Relaxed structures from a DFT study of an adatom of O on free-standing monolayer BiOCl

They can include metastable forms and reference structures, such as a clean host or a free molecule. Learned potentials proposed many of the starting structures, and made any amorphous part.

A slab (Bi50Cl50O51, charge -1, net moment 1 μB), relaxed in r2SCAN+rVV10:
151
Lattice="19.2536 0 0 0 19.2536 0 0 0 21" pbc="T T F"
Cl 11.555 0.003 7.122
Cl 15.355 0.001 7.129
Cl 3.872 3.871 7.134
Cl 7.708 3.854 7.108
Cl 11.558 3.852 7.116
Cl 15.386 3.868 7.144
Cl 19.251 3.898 7.129
Cl 3.854 7.708 7.108
Cl 7.707 7.707 7.098
Cl 11.552 7.702 7.1
Cl 15.401 7.696 7.116
Cl 19.25 7.699 7.122
Cl 11.546 11.546 7.098
Cl 15.399 11.545 7.108
Cl 0.004 11.554 7.123
Cl 3.852 11.557 7.116
Cl 7.701 11.552 7.1
Cl 0.003 15.354 7.128
Cl 3.868 15.385 7.143
Cl 7.696 15.401 7.116
Cl 11.546 15.399 7.108
Cl 15.382 15.381 7.134
Cl 7.7 19.25 7.122
Cl 3.899 19.25 7.128
Cl -0.001 -0.001 7.183
Bi 5.758 1.933 8.51
Bi 9.628 1.925 8.513
Bi 13.502 1.927 8.52
Bi 1.932 5.758 8.51
Bi 5.783 5.783 8.501
Bi 9.629 5.779 8.508
Bi 13.473 5.78 8.511
Bi 17.326 5.752 8.52
Bi 1.925 9.629 8.513
Bi 5.779 9.629 8.508
Bi 9.627 9.627 8.503
Bi 13.475 9.624 8.508
Bi 17.329 9.625 8.513
Bi 1.927 13.502 8.52
Bi 5.78 13.473 8.51
Bi 9.625 13.475 8.508
Bi 13.471 13.471 8.501
Bi 17.321 13.496 8.51
Bi 5.751 17.326 8.52
Bi 9.625 17.329 8.513
Bi 13.495 17.321 8.51
Bi 1.876 1.875 8.628
Bi 17.376 1.878 8.632
Bi 1.878 17.376 8.632
Bi 17.379 17.378 8.627
O 2.02 0.001 9.83
O 5.776 0.002 9.778
O 9.627 0 9.776
O 17.234 -0.001 9.83
O 7.704 1.927 9.777
O 11.552 1.928 9.781
O 0.001 2.019 9.831
O 3.884 1.953 9.818
O 15.379 1.95 9.835
O 1.953 3.883 9.818
O 5.793 3.871 9.774
O 9.628 3.852 9.769
O 13.472 3.868 9.792
O 17.303 3.874 9.835
O 0.002 5.776 9.778
O 3.871 5.793 9.774
O 7.711 5.785 9.77
O 11.546 5.782 9.775
O 15.385 5.782 9.792
O 1.928 7.703 9.777
O 5.786 7.711 9.77
O 9.628 7.706 9.767
O 13.472 7.708 9.775
O 17.326 7.701 9.781
O 0 9.627 9.776
O 3.852 9.628 9.769
O 7.706 9.628 9.767
O 11.547 9.625 9.766
O 15.401 9.625 9.769
O 5.782 11.546 9.775
O 9.625 11.547 9.767
O 13.468 11.542 9.77
O 1.928 11.552 9.78
O 17.326 11.55 9.777
O 3.868 13.472 9.791
O 7.708 13.472 9.775
O 11.542 13.468 9.77
O 15.383 13.461 9.774
O 19.252 13.478 9.778
O 1.95 15.379 9.834
O 5.782 15.385 9.791
O 9.626 15.401 9.769
O 13.46 15.382 9.774
O 17.301 15.37 9.818
O -0.001 17.233 9.829
O 3.875 17.303 9.834
O 7.701 17.326 9.78
O 11.55 17.326 9.777
O 15.37 17.3 9.818
O 13.477 19.251 9.778
Bi 3.875 0.01 11.048
Bi 7.701 0.001 11.04
Bi 11.552 -0.002 11.04
Bi 11.546 3.847 11.045
Bi 0.011 3.873 11.048
Bi 3.878 3.879 11.05
Bi 7.706 3.851 11.037
Bi 0.001 7.701 11.04
Bi 3.851 7.706 11.037
Bi 7.703 7.703 11.035
Bi 11.55 7.703 11.037
Bi 15.406 7.708 11.045
Bi 3.847 11.546 11.044
Bi 15.403 11.548 11.037
Bi -0.001 11.553 11.04
Bi 7.703 11.55 11.037
Bi 11.55 11.55 11.035
Bi 7.708 15.406 11.044
Bi 11.548 15.403 11.037
Bi 19.243 15.379 11.048
Bi 15.381 19.242 11.048
Bi 15.373 3.88 11.056
Bi 3.88 15.373 11.056
Bi 15.375 15.376 11.05
Bi 0.001 0.001 11.784
Cl 9.628 1.927 12.44
Cl 1.983 1.983 12.445
Cl 5.802 5.802 12.446
Cl 9.628 5.786 12.441
Cl 1.927 9.627 12.44
Cl 5.786 9.627 12.441
Cl 9.627 9.627 12.439
Cl 13.468 9.626 12.441
Cl 17.327 9.626 12.44
Cl 9.626 13.468 12.441
Cl 13.451 13.451 12.446
Cl 9.627 17.327 12.44
Cl 17.271 17.271 12.445
Cl 13.427 1.949 12.463
Cl 17.354 1.899 12.538
Cl 5.827 1.956 12.458
Cl 1.957 5.826 12.458
Cl 13.458 5.796 12.452
Cl 17.306 5.827 12.463
Cl 1.948 13.426 12.463
Cl 17.298 13.426 12.458
Cl 5.795 13.458 12.453
Cl 5.828 17.306 12.463
Cl 13.427 17.297 12.458
Cl 1.9 17.353 12.539
O 0 0.011 13.902

A slab (Bi50Cl50O51, charge -1, net moment 1 μB), relaxed in rev-vdW-DF2:
151
Lattice="19.3842 0 0 0 19.3842 0 0 0 21" pbc="T T F"
Cl 7.748 -0.002 7.193
Cl 11.628 0.007 7.189
Cl 15.467 0.001 7.2
Cl -0.001 3.917 7.2
Cl 3.894 3.895 7.202
Cl 7.761 3.879 7.176
Cl 11.635 3.878 7.185
Cl 15.491 3.893 7.21
Cl 15.505 7.749 7.185
Cl 3.878 7.767 7.173
Cl 7.759 7.762 7.166
Cl 11.63 7.754 7.168
Cl 19.377 7.757 7.189
Cl 0.002 11.636 7.192
Cl 3.873 11.641 7.185
Cl 7.75 11.634 7.169
Cl 11.621 11.625 7.166
Cl 15.505 11.623 7.175
Cl 0.006 15.481 7.215
Cl 3.883 15.502 7.22
Cl 7.743 15.511 7.185
Cl 11.617 15.507 7.173
Cl 15.489 15.49 7.202
Cl 3.903 19.378 7.215
Cl 0.002 -0.002 7.261
Bi 5.799 1.949 8.596
Bi 9.693 1.94 8.59
Bi 13.59 1.94 8.6
Bi 1.945 5.804 8.588
Bi 5.818 5.822 8.581
Bi 9.693 5.819 8.584
Bi 13.566 5.819 8.589
Bi 17.444 5.794 8.6
Bi 1.936 9.697 8.589
Bi 5.816 9.696 8.583
Bi 9.691 9.694 8.578
Bi 13.565 9.691 8.584
Bi 17.444 9.692 8.59
Bi 1.937 13.594 8.606
Bi 5.814 13.57 8.592
Bi 9.688 13.568 8.583
Bi 13.563 13.566 8.581
Bi 17.436 13.586 8.596
Bi 5.791 17.447 8.606
Bi 9.688 17.449 8.589
Bi 13.581 17.439 8.588
Bi 1.896 1.901 8.705
Bi 17.483 1.901 8.702
Bi 1.896 17.488 8.721
Bi 17.484 17.488 8.704
O 5.814 0.005 9.88
O 9.691 0.003 9.869
O 13.566 -0.002 9.87
O 17.353 -0.001 9.922
O 7.755 1.941 9.871
O 11.63 1.943 9.873
O 0.001 2.031 9.922
O 3.907 1.965 9.915
O 15.485 1.964 9.926
O 1.966 3.913 9.906
O 5.834 3.897 9.864
O 9.692 3.88 9.861
O 13.563 3.894 9.885
O 17.42 3.899 9.926
O 0.002 5.818 9.87
O 3.894 5.839 9.862
O 7.762 5.827 9.862
O 11.623 5.821 9.867
O 15.491 5.821 9.885
O 1.937 7.759 9.868
O 5.824 7.766 9.861
O 9.693 7.76 9.857
O 13.563 7.761 9.867
O 17.441 7.754 9.873
O 3.877 9.696 9.859
O 7.757 9.696 9.857
O 11.624 9.692 9.857
O 15.504 9.693 9.861
O 19.382 9.693 9.869
O 1.937 11.631 9.875
O 5.819 11.627 9.867
O 9.688 11.628 9.857
O 13.557 11.622 9.862
O 17.443 11.629 9.871
O 3.889 13.563 9.885
O 7.757 13.566 9.867
O 11.618 13.56 9.861
O 15.487 13.55 9.864
O 19.379 13.57 9.88
O 1.956 15.487 9.934
O 5.821 15.495 9.885
O 9.688 15.508 9.86
O 13.545 15.491 9.862
O 17.419 15.477 9.915
O 3.897 17.429 9.934
O 7.753 17.448 9.875
O 11.625 17.447 9.868
O 15.472 17.418 9.906
O 2.012 0.006 9.957
O 19.378 17.372 9.956
Bi 11.63 0 11.148
Bi 7.755 3.882 11.144
Bi 0 7.755 11.148
Bi 3.877 7.759 11.142
Bi 7.754 7.758 11.141
Bi 11.627 7.757 11.143
Bi 7.754 11.63 11.143
Bi 11.626 11.63 11.141
Bi 15.503 11.63 11.144
Bi 11.626 15.507 11.142
Bi 3.903 0.016 11.176
Bi 7.757 0.004 11.152
Bi 0.011 3.898 11.162
Bi 3.894 3.901 11.169
Bi 11.623 3.876 11.153
Bi 15.481 3.904 11.166
Bi 15.508 7.761 11.153
Bi 3.873 11.625 11.152
Bi 19.38 11.627 11.151
Bi 3.9 15.485 11.176
Bi 7.759 15.511 11.152
Bi 15.484 15.491 11.169
Bi 19.369 15.481 11.176
Bi 15.486 19.373 11.162
Bi 0.014 19.37 11.726
Cl 9.692 1.942 12.557
Cl 17.492 1.892 12.644
Cl 5.865 1.975 12.577
Cl 13.519 1.962 12.581
Cl 2.02 2.056 12.553
Cl 5.844 5.849 12.562
Cl 9.693 5.827 12.556
Cl 13.548 5.836 12.567
Cl 1.97 5.871 12.571
Cl 17.422 5.865 12.58
Cl 1.938 9.694 12.556
Cl 5.824 9.696 12.556
Cl 9.69 9.694 12.554
Cl 13.557 9.691 12.556
Cl 17.442 9.692 12.557
Cl 1.959 13.519 12.582
Cl 5.835 13.55 12.569
Cl 13.535 13.54 12.562
Cl 17.409 13.519 12.577
Cl 9.688 13.56 12.556
Cl 1.965 17.416 12.629
Cl 5.865 17.425 12.582
Cl 9.69 17.447 12.557
Cl 13.513 17.414 12.571
Cl 17.329 17.363 12.553
O 0.25 19.134 13.834

A slab (Bi50Cl50O51, charge -2), relaxed in r2SCAN+rVV10:
151
Lattice="19.2536 0 0 0 19.2536 0 0 0 21" pbc="T T F"
Cl 3.944 -0.001 6.625
Cl 15.31 0 6.625
Cl 0 3.943 6.625
Cl 7.707 3.854 6.643
Cl 11.547 3.854 6.643
Cl 3.854 7.706 6.643
Cl 7.707 7.706 6.624
Cl 11.547 7.706 6.624
Cl 15.4 7.706 6.643
Cl 3.854 11.546 6.643
Cl 7.707 11.546 6.624
Cl 11.547 11.547 6.624
Cl 15.4 11.546 6.643
Cl 0 15.31 6.625
Cl 7.707 15.399 6.643
Cl 11.547 15.399 6.643
Cl -0.001 -0.001 6.686
Cl 7.705 0 6.66
Cl 11.549 0 6.66
Cl 3.885 3.884 6.667
Cl 15.369 3.885 6.667
Cl 0 7.704 6.66
Cl 0.001 11.548 6.659
Cl 3.885 15.368 6.667
Cl 15.369 15.368 6.666
Bi 9.627 9.627 8.043
Bi 5.745 1.925 8.07
Bi 9.627 1.918 8.064
Bi 13.509 1.924 8.069
Bi 1.925 5.745 8.07
Bi 17.329 5.744 8.07
Bi 5.778 5.778 8.052
Bi 9.627 5.775 8.052
Bi 13.475 5.778 8.051
Bi 1.918 9.627 8.064
Bi 5.776 9.626 8.052
Bi 13.478 9.627 8.052
Bi 17.335 9.627 8.064
Bi 1.925 13.509 8.069
Bi 5.778 13.475 8.051
Bi 9.627 13.478 8.052
Bi 13.475 13.475 8.051
Bi 17.329 13.509 8.069
Bi 5.745 17.329 8.069
Bi 9.627 17.335 8.064
Bi 13.509 17.329 8.069
Bi 1.867 1.867 8.166
Bi 17.387 1.867 8.165
Bi 1.867 17.387 8.165
Bi 17.387 17.387 8.165
O 2.059 0 9.307
O 5.762 0 9.33
O 9.627 0 9.326
O 13.492 0 9.33
O 17.194 0 9.307
O 7.701 1.924 9.326
O 11.553 1.924 9.326
O 0 2.059 9.308
O 5.796 3.874 9.324
O 9.627 3.851 9.311
O 13.458 3.874 9.324
O 0 5.761 9.33
O 3.874 5.795 9.325
O 7.713 5.787 9.316
O 11.541 5.787 9.316
O 15.38 5.795 9.324
O 1.925 7.701 9.326
O 5.787 7.713 9.316
O 9.627 7.708 9.305
O 13.467 7.713 9.316
O 17.329 7.701 9.326
O 0 9.626 9.326
O 3.851 9.627 9.311
O 7.708 9.627 9.305
O 11.546 9.627 9.305
O 15.403 9.627 9.311
O 5.787 11.54 9.316
O 9.627 11.545 9.305
O 13.467 11.54 9.316
O 1.925 11.552 9.326
O 17.329 11.552 9.326
O 0 13.492 9.33
O 3.874 13.458 9.324
O 7.713 13.467 9.316
O 11.541 13.467 9.316
O 15.38 13.458 9.324
O 5.796 15.379 9.324
O 9.627 15.403 9.311
O 13.458 15.379 9.324
O 0 17.194 9.307
O 7.701 17.329 9.326
O 11.553 17.329 9.326
O 3.878 1.962 9.379
O 15.375 1.962 9.379
O 1.963 3.878 9.379
O 17.291 3.878 9.379
O 1.963 15.375 9.379
O 17.291 15.375 9.379
O 3.879 17.291 9.379
O 15.375 17.291 9.379
Bi 3.819 0 10.587
Bi 7.689 0 10.589
Bi 11.565 0 10.589
Bi 15.435 0 10.587
Bi 0 3.818 10.587
Bi 7.704 3.847 10.583
Bi 11.55 3.847 10.583
Bi 3.876 3.876 10.608
Bi 15.377 3.876 10.608
Bi 0 7.689 10.589
Bi 3.847 7.704 10.583
Bi 7.704 7.704 10.575
Bi 11.55 7.704 10.575
Bi 15.406 7.704 10.583
Bi 3.848 11.55 10.583
Bi 7.704 11.55 10.575
Bi 11.55 11.55 10.575
Bi 15.406 11.55 10.583
Bi 0 11.565 10.589
Bi 0 15.434 10.586
Bi 3.877 15.377 10.607
Bi 7.704 15.406 10.583
Bi 11.55 15.406 10.583
Bi 15.377 15.377 10.607
Cl 9.627 1.927 11.994
Cl 5.842 1.958 12.012
Cl 13.412 1.959 12.012
Cl 1.96 5.842 12.012
Cl 5.813 5.812 12.006
Cl 9.627 5.791 11.995
Cl 13.441 5.812 12.006
Cl 17.295 5.842 12.012
Cl 1.928 9.627 11.994
Cl 5.791 9.627 11.995
Cl 9.627 9.626 11.994
Cl 13.463 9.627 11.995
Cl 17.326 9.627 11.994
Cl 1.959 13.412 12.011
Cl 5.813 13.441 12.006
Cl 13.441 13.441 12.006
Cl 17.295 13.412 12.011
Cl 9.627 13.463 11.995
Cl 5.842 17.295 12.012
Cl 9.627 17.326 11.994
Cl 13.412 17.294 12.012
Cl 2.048 2.046 12.123
Cl 17.206 2.047 12.123
Cl 2.046 17.207 12.121
Cl 17.207 17.206 12.122
Bi 0 0.001 12.475
O 0.001 0.003 14.376

A slab (Bi50Cl50O51, charge -2), relaxed in rev-vdW-DF2:
151
Lattice="19.3842 0 0 0 19.3842 0 0 0 21" pbc="T T F"
Cl 3.981 0.001 6.541
Cl 15.404 0.001 6.542
Cl 0.001 3.979 6.541
Cl 7.759 7.76 6.546
Cl 11.625 7.758 6.546
Cl 7.76 11.625 6.546
Cl 11.626 11.624 6.546
Cl 0.001 15.405 6.539
Cl -0.002 -0.002 6.596
Cl 7.759 0.001 6.579
Cl 11.624 0 6.579
Cl 3.913 3.914 6.584
Cl 7.76 3.881 6.563
Cl 11.623 3.88 6.563
Cl 15.469 3.912 6.584
Cl 0 7.758 6.579
Cl 3.88 7.76 6.563
Cl 15.504 7.758 6.563
Cl 0.001 11.623 6.578
Cl 3.88 11.624 6.563
Cl 15.505 11.623 6.563
Cl 3.915 15.471 6.584
Cl 7.76 15.503 6.563
Cl 11.625 15.503 6.563
Cl 15.47 15.469 6.583
Bi 5.784 1.938 7.997
Bi 9.692 1.931 7.993
Bi 13.6 1.937 7.997
Bi 1.936 5.785 7.997
Bi 5.817 5.818 7.981
Bi 9.691 5.814 7.982
Bi 13.565 5.816 7.981
Bi 17.446 5.785 7.997
Bi 1.932 9.692 7.992
Bi 5.815 9.693 7.982
Bi 9.692 9.692 7.974
Bi 13.569 9.691 7.982
Bi 17.453 9.692 7.992
Bi 1.939 13.6 7.996
Bi 5.819 13.568 7.98
Bi 9.693 13.57 7.982
Bi 13.568 13.566 7.98
Bi 17.448 13.599 7.996
Bi 5.785 17.448 7.997
Bi 13.6 17.446 7.997
Bi 9.693 17.454 7.993
Bi 1.881 1.882 8.09
Bi 17.503 1.881 8.09
Bi 1.882 17.503 8.089
Bi 17.504 17.502 8.089
O 2.067 0 9.247
O 17.317 0 9.246
O 0 2.068 9.247
O 0 17.315 9.245
O 5.799 0 9.274
O 9.692 0 9.271
O 13.584 0 9.274
O 7.753 1.937 9.269
O 11.631 1.936 9.269
O 3.902 1.977 9.321
O 15.482 1.977 9.321
O 1.977 3.902 9.321
O 5.834 3.9 9.268
O 9.692 3.876 9.256
O 13.549 3.899 9.268
O 17.407 3.902 9.322
O 0 5.8 9.274
O 3.9 5.835 9.268
O 7.765 5.826 9.261
O 11.619 5.825 9.261
O 15.484 5.834 9.267
O 1.937 7.753 9.269
O 5.826 7.766 9.26
O 9.692 7.76 9.251
O 13.559 7.765 9.26
O 17.447 7.752 9.269
O 0 9.691 9.271
O 3.876 9.693 9.255
O 7.76 9.692 9.25
O 11.624 9.692 9.25
O 15.508 9.692 9.255
O 1.937 11.632 9.268
O 5.826 11.619 9.261
O 9.693 11.624 9.25
O 13.559 11.618 9.26
O 17.448 11.631 9.268
O 15.485 13.549 9.267
O 0.001 13.584 9.272
O 3.9 13.55 9.267
O 7.766 13.559 9.26
O 11.62 13.559 9.261
O 1.978 15.482 9.32
O 5.835 15.485 9.267
O 9.693 15.508 9.255
O 13.55 15.485 9.267
O 17.407 15.481 9.32
O 3.902 17.408 9.321
O 7.753 17.447 9.269
O 11.632 17.447 9.269
O 15.482 17.407 9.321
Bi 3.839 0 10.542
Bi 7.74 0 10.548
Bi 11.644 0 10.548
Bi 15.544 -0.001 10.541
Bi -0.001 3.84 10.543
Bi 7.755 3.873 10.543
Bi 11.628 3.873 10.543
Bi 0 7.741 10.547
Bi 3.872 7.757 10.543
Bi 7.755 7.756 10.535
Bi 11.628 7.756 10.535
Bi 15.511 7.756 10.542
Bi 0.001 11.644 10.547
Bi 3.874 11.629 10.542
Bi 7.756 11.629 10.535
Bi 11.629 11.629 10.535
Bi 15.512 11.628 10.542
Bi 0.001 15.543 10.541
Bi 7.757 15.512 10.542
Bi 11.629 15.511 10.542
Bi 3.903 3.905 10.566
Bi 15.481 3.903 10.566
Bi 3.904 15.481 10.566
Bi 15.483 15.481 10.565
Cl 9.691 1.94 11.962
Cl 5.882 1.975 11.979
Cl 13.499 1.97 11.979
Cl 9.691 5.83 11.964
Cl 1.975 5.883 11.979
Cl 5.851 5.853 11.974
Cl 13.532 5.85 11.974
Cl 17.408 5.881 11.979
Cl 1.94 9.692 11.961
Cl 5.829 9.694 11.963
Cl 9.693 9.692 11.962
Cl 13.556 9.691 11.963
Cl 17.443 9.691 11.961
Cl 1.974 13.502 11.978
Cl 5.853 13.534 11.974
Cl 13.534 13.531 11.974
Cl 17.412 13.5 11.978
Cl 9.694 13.555 11.963
Cl 5.884 17.411 11.979
Cl 9.692 17.443 11.962
Cl 13.502 17.411 11.978
Cl 2.058 2.063 12.094
Cl 17.324 2.062 12.094
Cl 2.059 17.322 12.092
Cl 17.326 17.322 12.091
Bi 0.001 0.001 12.54
O 0.003 19.381 14.461
